Relaxed structures: Pna21 MgSiN2(010) on Pca21 ZrO2(110)

3 cells of MgSiN2(010) on 2 of ZrO2(110), with [100] along [001]; the film is strained by −2.0% and −3.3% in the plane and +2.7% along its normal. The learned potential PET-MAD placed the film on the substrate, for up to three pairs of terminations. DFT then relaxed up to 6 Å on each side of the interface, with the rest of the substrate held and the rest of the film rigid, and the same atoms of each slab alone.

The interface (36 Mg, 72 N, 80 O, 36 Si and 40 Zr atoms), relaxed in r2SCAN+rVV10:
264
Lattice="5.0854 0 0 0 14.6202 0 0 0 51.2" pbc="T T F"
O 2.822 5.507 6.683
O 2.822 12.817 6.683
Zr 2.353 3.627 7.449
Zr 2.353 10.938 7.449
O 3.853 1.582 7.553
O 1.371 1.667 7.571
Zr 2.623 7.285 7.614
O 3.853 8.893 7.553
O 1.371 8.977 7.571
Zr 2.623 14.595 7.614
O 0.573 4.38 7.713
O 0.573 11.69 7.713
O 1.244 6.842 9.07
O 1.244 14.152 9.07
Zr 0.017 1.344 9.188
O 3.165 4.057 9.153
O 3.82 6.774 9.246
Zr 0.017 8.654 9.188
O 3.165 11.367 9.153
O 3.82 14.084 9.246
Zr 0.008 5.056 9.508
Zr 0.008 12.366 9.508
O 0.665 3.089 10.032
O 0.665 10.399 10.032
O 3.212 1.618 10.397
O 3.212 8.928 10.397
Zr 2.52 6.98 10.985
Zr 2.52 14.29 10.985
Zr 2.534 3.383 11.114
Zr 2.534 10.694 11.114
O 1.275 5.254 11.222
O 1.275 12.564 11.222
O 0.701 0.701 11.292
O 3.812 5.104 11.338
O 0.701 8.011 11.292
O 3.812 12.414 11.338
O 3.252 0.184 12.787
O 1.272 3.077 12.754
O 3.252 7.495 12.787
O 1.272 10.387 12.754
O 3.814 2.944 12.882
O 3.814 10.254 12.882
Zr 0.008 4.796 13.008
Zr 0.008 12.106 13.008
Zr 0.008 1.261 13.133
Zr 0.008 8.571 13.133
O 0.709 6.601 13.645
O 0.709 13.911 13.645
O 3.252 5.098 14.097
O 3.252 12.409 14.097
Zr 2.551 3.129 14.609
Zr 2.551 10.439 14.609
Zr 2.551 6.904 14.734
Zr 2.551 14.214 14.734
O 1.272 1.446 14.861
O 1.272 8.756 14.861
O 3.814 1.312 14.989
O 0.709 4.205 14.956
O 3.814 8.623 14.989
O 0.709 11.515 14.956
O 3.252 3.693 16.439
O 1.272 6.585 16.406
O 3.252 11.003 16.439
O 1.272 13.895 16.406
O 3.814 6.452 16.534
O 3.814 13.762 16.534
Zr 0.008 0.994 16.66
Zr 0.008 8.304 16.66
Zr 0.008 4.769 16.785
Zr 0.008 12.079 16.785
O 0.709 2.799 17.297
O 0.709 10.109 17.297
O 3.252 1.297 17.749
O 3.252 8.607 17.749
Zr 2.551 6.637 18.262
Zr 2.551 13.947 18.262
Zr 2.551 3.102 18.387
Zr 2.551 10.412 18.387
O 1.272 4.954 18.513
O 1.272 12.264 18.513
O 0.709 0.403 18.608
O 3.814 4.821 18.641
O 0.709 7.713 18.608
O 3.814 12.131 18.641
O 1.239 10.218 20.041
O 1.306 2.769 20.075
O 3.215 7.144 20.088
O 3.317 14.372 20.09
O 3.858 2.667 20.162
Zr 0.054 4.468 20.262
O 3.764 10.036 20.342
Zr 0.019 11.842 20.346
Zr 0.028 0.931 20.431
Zr 4.999 8.252 20.396
O 0.722 6.311 20.695
O 0.833 13.62 20.921
O 3.598 4.842 21.613
Zr 2.729 2.887 21.94
O 1.248 8.483 21.904
Zr 2.236 6.455 22.023
Zr 2.493 10.035 22.044
O 3.495 12.186 21.992
O 3.862 0.947 22.133
O 1.31 1.298 22.248
O 1.174 4.276 22.237
Zr 2.51 14.004 22.201
O 3.653 8.092 22.355
O 0.809 11.222 22.378
O 0.647 6.557 23.351
O 3.847 2.966 23.558
O 1.008 13.676 23.602
Zr 4.781 12.084 23.845
Zr 0.048 1.055 23.913
Zr 0.014 4.705 23.921
O 3.414 10.158 23.943
O 3.354 5.877 24.166
Zr 4.273 7.785 24.232
O 3.669 14.142 24.172
O 0.885 3.004 24.711
O 0.788 8.562 25.13
N 0.629 11.205 25.489
Mg 2.472 10.002 25.674
N 0.933 0.765 25.886
N 0.821 5.748 25.851
Mg 2.902 0.1 25.984
Mg 2.78 5.053 26.002
Si 1.264 2.443 26.222
Si 1.258 7.383 26.226
N 2.959 7.869 26.244
N 2.854 3.002 26.395
Si 1.198 12.42 26.445
N 2.807 12.749 26.419
N 0.296 2.924 27.587
N 0.348 7.846 27.64
Mg 0.338 5.022 27.739
Mg 0.246 9.921 27.729
N 0.218 12.788 27.745
Mg 0.37 0.279 27.817
Si 3.691 2.53 27.79
Si 3.739 7.417 27.759
Si 3.624 12.294 27.848
N 3.492 5.713 27.938
N 3.418 10.579 27.907
N 3.494 0.805 27.965
N 3.105 8.146 29.199
N 3.132 3.272 29.256
N 3.044 13.008 29.293
Si 2.93 0.117 29.446
Mg 1.176 2.664 29.446
Si 2.949 4.986 29.419
Si 2.905 9.853 29.4
Mg 1.178 7.474 29.458
Mg 1.144 12.353 29.512
N 1.263 5.388 29.626
N 1.225 10.274 29.61
N 1.27 0.575 29.664
N 3.808 0.546 30.892
N 3.809 5.441 30.875
N 3.784 10.291 30.862
Si 0.395 0.127 31.093
Mg 3.688 2.624 31.113
Si 0.393 4.992 31.086
Mg 3.681 7.513 31.095
Si 0.378 9.863 31.083
Mg 3.68 12.378 31.127
N 0.528 3.281 31.298
N 0.528 8.154 31.298
N 0.528 13.028 31.298
N 0.978 0.842 32.547
N 0.978 5.715 32.547
N 0.978 10.588 32.547
Mg 2.913 0.193 32.743
Mg 2.913 5.067 32.743
Mg 2.913 9.94 32.743
Si 1.105 2.556 32.753
Si 1.105 7.429 32.753
Si 1.105 12.303 32.753
N 2.773 2.981 32.959
N 2.773 7.854 32.959
N 2.773 12.728 32.959
N 0.232 2.983 34.198
N 0.232 7.856 34.198
N 0.232 12.73 34.198
Mg 0.369 0.194 34.413
Si 3.648 2.556 34.404
Mg 0.369 5.067 34.413
Si 3.648 7.429 34.404
Mg 0.369 9.941 34.413
Si 3.648 12.303 34.404
N 3.521 0.842 34.608
N 3.521 5.715 34.608
N 3.521 10.588 34.608
N 3.071 3.28 35.859
N 3.071 8.153 35.859
N 3.071 13.027 35.859
Mg 1.129 2.633 36.049
Mg 1.129 7.507 36.049
Mg 1.129 12.38 36.049
Si 2.934 0.121 36.062
Si 2.934 4.994 36.062
Si 2.934 9.867 36.062
N 1.262 0.55 36.264
N 1.262 5.423 36.264
N 1.262 10.297 36.264
N 3.805 0.55 37.509
N 3.805 5.423 37.509
N 3.805 10.297 37.509
Si 0.392 0.12 37.711
Mg 3.671 2.633 37.725
Si 0.392 4.994 37.711
Mg 3.671 7.506 37.725
Si 0.392 9.867 37.711
Mg 3.671 12.379 37.725
N 0.528 3.281 37.916
N 0.528 8.154 37.916
N 0.528 13.028 37.916
N 0.978 0.842 39.165
N 0.978 5.715 39.165
N 0.978 10.588 39.165
Mg 2.913 0.193 39.361
Si 1.105 2.556 39.371
Mg 2.913 5.067 39.361
Si 1.105 7.429 39.371
Mg 2.913 9.94 39.361
Si 1.105 12.303 39.371
N 2.776 2.985 39.581
N 2.776 7.859 39.581
N 2.776 12.732 39.581
N 0.235 2.978 40.821
N 0.235 7.851 40.821
N 0.235 12.725 40.821
Mg 0.364 0.19 40.999
Si 3.648 2.553 41.027
Mg 0.364 5.064 40.999
Si 3.648 7.426 41.027
Mg 0.364 9.937 40.999
Si 3.648 12.3 41.027
N 3.508 0.835 41.217
N 3.508 5.708 41.217
N 3.508 10.581 41.217
N 3.064 3.272 42.485
N 3.064 8.146 42.485
N 3.064 13.019 42.485
Si 2.933 0.113 42.677
Mg 1.136 2.598 42.695
Si 2.933 4.986 42.677
Mg 1.136 7.471 42.695
Si 2.933 9.859 42.677
Mg 1.136 12.344 42.695
N 1.265 0.562 42.855
N 1.265 5.435 42.855
N 1.265 10.308 42.855
Si 0.245 4.78 44.043
Si 0.245 9.654 44.043
Si 0.245 14.527 44.043
N 3.794 0.588 44.103
N 3.794 5.461 44.103
N 3.794 10.335 44.103
Mg 3.683 2.607 44.394
Mg 3.683 7.48 44.394
Mg 3.683 12.354 44.394
N 0.527 3.251 44.544
N 0.527 8.125 44.544
N 0.527 12.998 44.544

The strained slab of Pna21 MgSiN2(010) alone (36 Mg, 72 N and 36 Si atoms), relaxed in r2SCAN+rVV10:
144
Lattice="5.0854 0 0 0 14.6202 0 0 0 32" pbc="T T F"
N 0.973 0.827 6.67
N 0.973 5.7 6.67
N 0.973 10.573 6.67
Mg 2.902 0.178 6.827
Mg 2.902 5.051 6.827
Mg 2.902 9.925 6.827
N 2.792 3.036 7.123
N 2.792 7.909 7.123
N 2.792 12.783 7.123
Si 1.253 2.357 7.174
Si 1.253 7.23 7.174
Si 1.253 12.103 7.174
N 0.236 3.008 8.372
N 0.236 7.882 8.372
N 0.236 12.755 8.372
Mg 0.36 0.174 8.518
Mg 0.36 5.047 8.518
Mg 0.36 9.921 8.518
Si 3.651 2.56 8.551
Si 3.651 7.434 8.551
Si 3.651 12.307 8.551
N 3.517 0.846 8.741
N 3.517 5.719 8.74
N 3.517 10.593 8.741
N 3.076 3.282 10.015
N 3.076 8.155 10.015
N 3.076 13.029 10.015
Si 2.933 0.127 10.2
Mg 1.137 2.639 10.227
Si 2.933 5.001 10.2
Mg 1.137 7.513 10.227
Si 2.933 9.874 10.2
Mg 1.137 12.386 10.227
N 1.255 0.554 10.402
N 1.255 5.428 10.402
N 1.255 10.301 10.402
N 3.8 0.562 11.654
N 3.8 5.435 11.654
N 3.8 10.308 11.654
Si 0.389 0.133 11.855
Mg 3.674 2.643 11.878
Si 0.389 5.006 11.855
Mg 3.674 7.517 11.878
Si 0.389 9.88 11.855
Mg 3.674 12.39 11.878
N 0.525 3.292 12.065
N 0.525 8.165 12.065
N 0.525 13.039 12.065
N 0.975 0.853 13.313
N 0.975 5.726 13.313
N 0.975 10.6 13.313
Mg 2.909 0.205 13.51
Si 1.101 2.567 13.519
Mg 2.909 5.078 13.51
Si 1.101 7.441 13.519
Mg 2.909 9.951 13.51
Si 1.101 12.314 13.519
N 2.77 2.992 13.726
N 2.77 7.866 13.726
N 2.77 12.739 13.726
N 0.228 2.994 14.964
N 0.228 7.868 14.964
N 0.228 12.741 14.964
Mg 0.366 0.205 15.18
Si 3.645 2.567 15.17
Mg 0.366 5.079 15.18
Si 3.645 7.441 15.17
Mg 0.366 9.952 15.18
Si 3.645 12.314 15.17
N 3.518 0.853 15.375
N 3.518 5.726 15.375
N 3.518 10.6 15.375
N 3.068 3.291 16.625
N 3.068 8.165 16.625
N 3.068 13.038 16.625
Si 2.931 0.132 16.829
Mg 1.126 2.645 16.816
Si 2.931 5.005 16.829
Mg 1.126 7.518 16.816
Si 2.931 9.879 16.829
Mg 1.126 12.392 16.816
N 1.259 0.561 17.031
N 1.259 5.435 17.031
N 1.259 10.308 17.031
N 3.802 0.561 18.275
N 3.802 5.435 18.275
N 3.802 10.308 18.275
Si 0.388 0.132 18.478
Mg 3.668 2.644 18.492
Si 0.388 5.005 18.478
Mg 3.668 7.517 18.492
Si 0.388 9.879 18.478
Mg 3.668 12.391 18.492
N 0.525 3.292 18.683
N 0.525 8.165 18.683
N 0.525 13.039 18.683
N 0.975 0.853 19.932
N 0.975 5.726 19.932
N 0.975 10.6 19.932
Mg 2.909 0.205 20.128
Si 1.101 2.567 20.137
Mg 2.909 5.078 20.128
Si 1.101 7.441 20.137
Mg 2.909 9.951 20.128
Si 1.101 12.314 20.137
N 2.773 2.997 20.347
N 2.773 7.87 20.347
N 2.773 12.743 20.347
N 0.232 2.989 21.587
N 0.232 7.862 21.587
N 0.232 12.736 21.587
Mg 0.36 0.202 21.765
Si 3.644 2.564 21.793
Mg 0.36 5.075 21.765
Si 3.644 7.438 21.793
Mg 0.36 9.948 21.765
Si 3.644 12.311 21.793
N 3.505 0.846 21.983
N 3.505 5.719 21.983
N 3.505 10.593 21.983
N 3.06 3.284 23.252
N 3.06 8.157 23.252
N 3.06 13.03 23.252
Si 2.93 0.124 23.444
Si 2.93 4.997 23.444
Si 2.93 9.871 23.444
Mg 1.133 2.609 23.462
Mg 1.133 7.482 23.462
Mg 1.133 12.356 23.462
N 1.262 0.573 23.622
N 1.262 5.446 23.622
N 1.262 10.32 23.622
Si 0.242 4.792 24.81
Si 0.242 9.665 24.81
Si 0.242 14.539 24.81
N 3.791 0.599 24.869
N 3.791 5.473 24.869
N 3.791 10.346 24.869
Mg 3.68 2.618 25.161
Mg 3.68 7.492 25.161
Mg 3.68 12.365 25.161
N 0.524 3.263 25.311
N 0.524 8.136 25.311
N 0.524 13.009 25.311

The interface (36 Mg, 72 N, 80 O, 36 Si and 40 Zr atoms), relaxed in r2SCAN+rVV10:
264
Lattice="5.0854 0 0 0 14.6202 0 0 0 51.2" pbc="T T F"
O 3.441 0.464 6.903
O 1.215 3.359 6.87
O 3.441 7.774 6.903
O 1.215 10.669 6.87
O 3.852 3.262 7.077
O 3.852 10.572 7.077
Zr 0.037 4.946 7.319
Zr 0.037 12.256 7.319
Zr 5.019 1.582 7.351
O 0.856 6.869 7.412
Zr 5.019 8.892 7.351
O 0.856 14.179 7.412
O 3.312 5.369 8.232
O 3.312 12.679 8.232
Zr 2.553 3.383 8.655
Zr 2.57 7.21 8.668
Zr 2.553 10.693 8.655
Zr 2.57 14.52 8.668
O 1.28 1.692 8.98
O 1.28 9.002 8.98
O 3.845 1.618 9.1
O 0.772 4.556 9.092
O 3.845 8.928 9.1
O 0.772 11.866 9.092
O 3.262 3.972 10.522
O 1.264 6.861 10.473
O 3.262 11.282 10.522
O 1.264 14.171 10.473
O 3.811 6.755 10.636
O 3.811 14.065 10.636
Zr 0.03 1.262 10.787
Zr 0.03 8.573 10.787
Zr 5.068 5.088 10.931
Zr 5.068 12.398 10.931
O 0.712 3.098 11.387
O 0.712 10.408 11.387
O 3.252 1.59 11.838
O 3.252 8.9 11.838
Zr 2.551 6.93 12.351
Zr 2.551 14.24 12.351
Zr 2.551 3.395 12.476
Zr 2.551 10.706 12.476
O 1.272 5.247 12.602
O 1.272 12.557 12.602
O 0.709 0.696 12.697
O 3.814 5.114 12.73
O 0.709 8.007 12.697
O 3.814 12.424 12.73
O 1.272 3.077 14.147
O 1.272 10.387 14.147
O 3.252 0.184 14.18
O 3.252 7.495 14.18
O 3.814 2.944 14.275
O 3.814 10.254 14.275
Zr 0.008 4.796 14.401
Zr 0.008 12.106 14.401
Zr 0.008 1.261 14.526
Zr 0.008 8.571 14.526
O 0.709 6.601 15.038
O 0.709 13.911 15.038
O 3.252 5.098 15.491
O 3.252 12.409 15.491
Zr 2.551 3.129 16.003
Zr 2.551 10.439 16.003
Zr 2.551 6.904 16.128
Zr 2.551 14.214 16.128
O 1.272 1.446 16.254
O 0.709 4.205 16.349
O 1.272 8.756 16.254
O 0.709 11.515 16.349
O 3.814 1.312 16.382
O 3.814 8.623 16.382
O 3.252 3.693 17.832
O 1.272 6.585 17.799
O 3.252 11.003 17.832
O 1.272 13.895 17.799
O 3.814 6.452 17.927
O 3.814 13.762 17.927
Zr 0.008 0.994 18.053
Zr 0.008 8.304 18.053
Zr 0.008 4.769 18.178
Zr 0.008 12.079 18.178
O 0.709 2.799 18.691
O 0.709 10.109 18.691
O 3.333 1.31 19.22
O 3.299 8.574 19.167
Zr 2.555 6.549 19.631
Zr 2.548 10.407 19.723
Zr 2.568 14.002 19.723
O 1.26 12.337 19.766
Zr 2.461 3.045 19.86
O 1.221 4.987 19.889
O 0.857 7.775 19.985
O 3.773 12.114 19.961
O 0.88 0.542 20.138
O 3.758 4.699 20.131
O 4.09 9.948 21.339
O 1.198 2.933 21.549
O 3.335 7.035 21.487
Zr 5.065 12.036 21.525
O 3.662 14.189 21.476
O 1.539 10.662 21.593
Zr 5.061 8.12 21.729
O 3.734 2.532 21.869
Zr 4.906 4.465 21.928
Zr 0.085 0.888 22.092
O 1.1 13.488 22.259
O 0.728 6.217 22.51
O 1.482 8.566 22.977
Zr 2.877 10.088 23.065
O 3.738 11.969 23.115
O 3.174 4.906 23.18
O 1.735 1.038 23.454
Zr 2.29 3.021 23.487
Zr 2.509 6.85 23.499
Zr 2.663 13.748 23.591
O 4.042 8.44 23.663
O 0.393 3.654 23.815
O 4.334 0.103 23.966
O 2.157 10.322 24.845
Mg 0.398 8.977 25.102
N 1.96 7.557 25.426
N 1.938 13.053 25.483
N 2.579 3.059 25.602
Mg 4.784 3.606 25.719
Mg 0.033 13.934 25.701
Si 1.674 11.397 25.977
N 0.082 10.803 26.106
N 0.325 1.311 26.247
Si 1.936 1.654 26.235
N 0.001 5.61 26.272
Si 1.492 6.296 26.361
N 2.849 0.947 27.44
Mg 2.639 8.816 27.366
N 2.636 10.996 27.377
N 2.601 5.877 27.542
Si 4.357 11.297 27.513
Mg 2.573 13.48 27.537
Si 4.483 1.524 27.691
Mg 2.59 3.864 27.668
Si 4.297 6.311 27.652
N 4.511 8.016 27.724
N 4.591 13.027 27.694
N 4.491 3.216 27.876
N 4.891 10.53 28.986
N 5.031 0.768 29.108
N 4.93 5.644 29.12
Si 5.071 8.81 29.167
Mg 1.782 11.118 29.239
Si 0.035 13.663 29.227
Mg 1.867 1.374 29.282
Si 0.015 3.928 29.302
Mg 1.748 6.36 29.34
N 1.693 8.439 29.378
N 1.699 13.222 29.447
N 1.684 3.459 29.476
N 4.231 3.475 30.736
N 4.233 8.379 30.663
N 4.235 13.226 30.674
Mg 4.372 1.397 30.941
Si 2.564 3.911 30.913
Mg 4.333 6.309 30.948
Si 2.553 8.803 30.876
Mg 4.357 11.139 30.894
Si 2.561 13.653 30.895
N 2.421 0.756 31.11
N 2.421 5.629 31.11
N 2.421 10.503 31.11
N 1.972 3.195 32.358
N 1.972 8.069 32.358
N 1.972 12.942 32.358
Si 1.845 1.481 32.564
Mg 0.037 3.843 32.554
Si 1.845 6.354 32.564
Mg 0.037 8.717 32.554
Si 1.845 11.227 32.564
Mg 0.037 13.59 32.554
N 0.176 1.056 32.77
N 0.176 5.929 32.77
N 0.176 10.802 32.77
N 2.718 1.054 34.009
N 2.718 5.927 34.009
N 2.718 10.801 34.009
Si 4.387 1.481 34.215
Mg 2.58 3.843 34.224
Si 4.387 6.354 34.215
Mg 2.58 8.716 34.224
Si 4.387 11.227 34.215
Mg 2.58 13.589 34.224
N 4.514 3.195 34.419
N 4.514 8.069 34.419
N 4.514 12.942 34.419
N 4.964 0.756 35.67
N 4.964 5.63 35.67
N 4.964 10.503 35.67
Mg 1.821 1.403 35.86
Si 0.016 3.916 35.873
Mg 1.821 6.277 35.86
Si 0.016 8.789 35.873
Mg 1.821 11.15 35.86
Si 0.016 13.663 35.873
N 1.688 3.487 36.075
N 1.688 8.36 36.075
N 1.688 13.233 36.075
N 4.231 3.487 37.32
N 4.231 8.36 37.32
N 4.231 13.233 37.32
Mg 4.364 1.404 37.536
Si 2.558 3.916 37.522
Mg 4.364 6.277 37.536
Si 2.558 8.79 37.522
Mg 4.364 11.151 37.536
Si 2.558 13.663 37.522
N 2.421 0.756 37.728
N 2.421 5.629 37.728
N 2.421 10.503 37.728
N 1.972 3.195 38.976
N 1.972 8.069 38.976
N 1.972 12.942 38.976
Si 1.845 1.481 39.182
Mg 0.037 3.843 39.172
Si 1.845 6.354 39.182
Mg 0.037 8.717 39.172
Si 1.845 11.227 39.182
Mg 0.037 13.59 39.172
N 0.174 1.051 39.392
N 0.174 5.925 39.392
N 0.174 10.798 39.392
N 2.715 1.059 40.632
N 2.715 5.932 40.632
N 2.715 10.806 40.632
Si 4.388 1.484 40.838
Mg 2.586 3.846 40.81
Si 4.388 6.357 40.838
Mg 2.586 8.72 40.81
Si 4.388 11.23 40.838
Mg 2.586 13.593 40.81
N 4.527 3.202 41.028
N 4.527 8.075 41.028
N 4.527 12.949 41.028
N 4.972 0.764 42.296
N 4.972 5.638 42.296
N 4.972 10.511 42.296
Mg 1.814 1.439 42.506
Si 0.017 3.924 42.488
Mg 1.814 6.312 42.506
Si 0.017 8.797 42.488
Mg 1.814 11.186 42.506
Si 0.017 13.671 42.488
N 1.685 3.475 42.666
N 1.685 8.348 42.666
N 1.685 13.222 42.666
N 4.241 3.449 43.914
Si 2.705 4.13 43.854
N 4.241 8.322 43.914
Si 2.705 9.003 43.854
N 4.241 13.195 43.914
Si 2.705 13.876 43.854
Mg 4.352 1.43 44.206
Mg 4.352 6.303 44.206
Mg 4.352 11.177 44.206
N 2.423 0.785 44.356
N 2.423 5.659 44.356
N 2.423 10.532 44.356

The interface (36 Mg, 72 N, 80 O, 36 Si and 40 Zr atoms), relaxed in r2SCAN+rVV10:
264
Lattice="5.0854 0 0 0 14.6202 0 0 0 50.4" pbc="T T F"
O 3.441 0.464 6.698
O 1.215 3.359 6.665
O 3.441 7.774 6.698
O 1.215 10.669 6.665
O 3.852 3.262 6.872
O 3.852 10.572 6.872
Zr 5.019 1.582 7.146
Zr 0.037 4.946 7.114
Zr 5.019 8.892 7.146
Zr 0.037 12.256 7.114
O 0.856 6.869 7.207
O 0.856 14.179 7.207
O 3.312 5.369 8.027
O 3.312 12.679 8.027
Zr 2.553 3.383 8.45
Zr 2.57 7.21 8.463
Zr 2.553 10.693 8.45
Zr 2.57 14.52 8.463
O 1.28 1.692 8.775
O 1.28 9.002 8.775
O 3.845 1.618 8.895
O 0.772 4.556 8.887
O 3.845 8.928 8.895
O 0.772 11.866 8.887
O 3.262 3.972 10.316
O 1.264 6.861 10.268
O 3.262 11.282 10.316
O 1.264 14.171 10.268
O 3.811 6.755 10.431
O 3.811 14.065 10.431
Zr 0.03 1.262 10.582
Zr 0.03 8.573 10.582
Zr 5.068 5.088 10.726
Zr 5.068 12.398 10.726
O 0.712 3.098 11.182
O 0.712 10.408 11.182
O 3.252 1.59 11.633
O 3.252 8.9 11.633
Zr 2.551 6.93 12.146
Zr 2.551 14.24 12.146
Zr 2.551 3.395 12.271
Zr 2.551 10.706 12.271
O 1.272 5.247 12.397
O 1.272 12.557 12.397
O 0.709 0.696 12.492
O 3.814 5.114 12.525
O 0.709 8.007 12.492
O 3.814 12.424 12.525
O 1.272 3.077 13.942
O 1.272 10.387 13.942
O 3.252 0.184 13.975
O 3.252 7.495 13.975
O 3.814 2.944 14.07
O 3.814 10.254 14.07
Zr 0.008 4.796 14.196
Zr 0.008 12.106 14.196
Zr 0.008 1.261 14.321
Zr 0.008 8.571 14.321
O 0.709 6.601 14.833
O 0.709 13.911 14.833
O 3.252 5.098 15.286
O 3.252 12.409 15.286
Zr 2.551 3.129 15.798
Zr 2.551 10.439 15.798
Zr 2.551 6.904 15.923
Zr 2.551 14.214 15.923
O 1.272 1.446 16.049
O 1.272 8.756 16.049
O 0.709 4.205 16.144
O 0.709 11.515 16.144
O 3.814 1.312 16.177
O 3.814 8.623 16.177
O 3.252 3.693 17.627
O 1.272 6.585 17.594
O 3.252 11.003 17.627
O 1.272 13.895 17.594
O 3.814 6.452 17.722
O 3.814 13.762 17.722
Zr 0.008 0.994 17.848
Zr 0.008 8.304 17.848
Zr 0.008 4.769 17.973
Zr 0.008 12.079 17.973
O 0.709 2.799 18.485
O 0.709 10.109 18.485
O 3.277 1.261 18.941
O 3.271 8.64 18.954
Zr 2.543 6.67 19.443
Zr 2.531 3.088 19.517
Zr 2.57 13.909 19.475
O 1.268 4.955 19.634
Zr 2.516 10.412 19.629
O 3.793 4.804 19.724
O 1.284 12.31 19.667
O 0.736 7.751 19.802
O 0.824 0.458 19.88
O 3.839 12.087 19.977
O 3.795 2.637 21.198
O 3.305 7.092 21.198
O 1.232 2.944 21.307
Zr 4.992 4.553 21.325
O 1.279 10.221 21.275
O 3.459 14.394 21.384
O 3.821 9.897 21.527
Zr 5.05 8.164 21.647
Zr 0.044 1.06 21.667
Zr 5.066 11.765 21.732
O 0.724 6.184 22.015
O 3.27 4.812 22.374
O 0.88 13.451 22.404
Zr 2.542 3.004 22.98
O 1.44 1.167 23.088
O 1.412 8.211 23.072
Zr 2.677 9.796 23.248
O 3.406 12.087 23.155
Zr 2.717 14.165 23.249
Zr 2.275 6.357 23.337
O 3.859 1.558 23.492
O 3.783 7.788 23.522
O 0.784 10.497 23.675
O 1.131 4.323 23.839
N 3.78 4.441 25.06
N 3.676 9.929 25.136
N 3.725 14.194 25.244
Si 0.343 4.835 25.261
Si 0.283 10.275 25.258
Mg 3.889 2.414 25.437
N 0.848 6.516 25.357
Mg 4.244 7.806 25.379
Mg 3.601 12.124 25.36
N 0.624 1.679 25.695
N 0.536 11.841 25.74
Si 0.144 0.098 25.788
N 0.915 9.105 26.454
N 1.036 4.206 26.736
Mg 2.95 4.978 26.831
Si 1.295 7.407 26.801
Mg 2.845 9.862 26.979
Mg 2.859 0.01 27.105
Si 1.228 2.527 27.058
N 2.985 7.131 27.059
N 0.962 14.041 27.074
Si 1.125 12.331 27.206
N 2.891 2.084 27.255
N 2.787 11.911 27.336
N 0.398 7.083 28.32
N 0.335 2.21 28.531
Mg 0.449 4.916 28.606
Si 3.772 7.476 28.583
Mg 0.419 9.734 28.624
N 0.26 11.807 28.591
Si 3.732 2.607 28.676
Si 3.7 12.309 28.746
Mg 0.359 0.17 28.827
N 3.557 4.326 28.815
N 3.545 9.181 28.837
N 3.587 14.029 28.927
N 3.147 1.876 30.134
N 3.197 6.74 30.054
N 3.103 11.604 30.184
Si 2.994 0.158 30.346
Mg 1.224 2.542 30.349
Si 3.016 5.027 30.3
Mg 1.227 7.368 30.277
Si 2.996 9.893 30.333
Mg 1.191 12.246 30.349
N 1.331 4.596 30.533
N 1.331 9.469 30.533
N 1.331 14.343 30.533
N 3.874 4.596 31.777
N 3.874 9.469 31.777
N 3.874 14.342 31.777
Si 0.461 0.152 31.98
Mg 3.74 2.513 31.994
Si 0.461 5.025 31.98
Mg 3.74 7.387 31.994
Si 0.461 9.899 31.98
Mg 3.74 12.26 31.994
N 0.597 1.865 32.185
N 0.597 6.738 32.185
N 0.597 11.612 32.185
N 1.047 4.304 33.434
N 1.047 9.178 33.434
N 1.047 14.051 33.434
Mg 2.982 0.079 33.63
Si 1.174 2.59 33.639
Mg 2.982 4.952 33.63
Si 1.174 7.463 33.639
Mg 2.982 9.826 33.63
Si 1.174 12.337 33.639
N 2.842 2.165 33.846
N 2.842 7.038 33.846
N 2.842 11.912 33.846
N 0.301 2.163 35.084
N 0.301 7.036 35.084
N 0.301 11.91 35.084
Mg 0.438 0.078 35.3
Si 3.717 2.59 35.291
Mg 0.438 4.952 35.3
Si 3.717 7.463 35.291
Mg 0.438 9.825 35.3
Si 3.717 12.336 35.291
N 3.59 4.304 35.495
N 3.59 9.178 35.495
N 3.59 14.051 35.495
N 3.14 1.866 36.745
N 3.14 6.739 36.745
N 3.14 11.612 36.745
Si 3.003 0.152 36.949
Mg 1.198 2.512 36.936
Si 3.003 5.025 36.949
Mg 1.198 7.386 36.936
Si 3.003 9.898 36.949
Mg 1.198 12.259 36.936
N 1.331 4.596 37.151
N 1.331 9.469 37.151
N 1.331 14.343 37.151
N 3.874 4.596 38.396
N 3.874 9.469 38.396
N 3.874 14.342 38.396
Si 0.461 0.152 38.598
Mg 3.74 2.513 38.612
Si 0.461 5.025 38.598
Mg 3.74 7.387 38.612
Si 0.461 9.899 38.598
Mg 3.74 12.26 38.612
N 0.595 1.865 38.807
N 0.595 6.739 38.807
N 0.595 11.612 38.807
N 1.036 4.305 40.054
N 1.036 9.178 40.054
N 1.036 14.051 40.054
Mg 2.969 0.074 40.206
Mg 2.969 4.948 40.206
Mg 2.969 9.821 40.206
Si 1.175 2.591 40.263
Si 1.175 7.465 40.263
Si 1.175 12.338 40.263
N 2.849 2.154 40.455
N 2.849 7.028 40.455
N 2.849 11.901 40.455
N 0.315 2.17 41.715
N 0.315 7.043 41.715
N 0.315 11.917 41.715
Mg 0.396 0.086 41.943
Si 3.73 2.571 41.902
Mg 0.396 4.959 41.943
Si 3.73 7.444 41.902
Mg 0.396 9.832 41.943
Si 3.73 12.318 41.902
N 3.603 4.288 42.068
N 3.603 9.162 42.068
N 3.603 14.035 42.068
Si 2.752 0.242 43.258
Si 2.752 5.116 43.258
Si 2.752 9.989 43.258
N 3.139 1.862 43.352
N 3.139 6.736 43.352
N 3.139 11.609 43.352
Mg 1.204 2.555 43.622
Mg 1.204 7.429 43.622
Mg 1.204 12.302 43.622
N 1.292 4.598 43.77
N 1.292 9.471 43.77
N 1.292 14.344 43.77
